Relaxed structures from a DFT study of gaseous CH3; name: methyl radical

They can include metastable forms and fragments. An ion may have rearranged or come apart. Learned potentials proposed many of the starting structures.

The cation of CH3 (1 C and 3 H atoms, charge +1, singlet), relaxed in ωB97X-D3(BJ):
4
pbc="F F F"
C 0 0 0
H 0.595 -0.639 -0.659
H -0.064 1.074 -0.192
H -0.53 -0.436 0.851

The anion of CH3 (1 C and 3 H atoms, charge -1, singlet), relaxed in ωB97X-D3(BJ):
4
pbc="F F F"
C -0.239 -0.034 -0.161
H 0.598 -0.614 -0.587
H 0.056 1.03 -0.125
H -0.414 -0.382 0.873
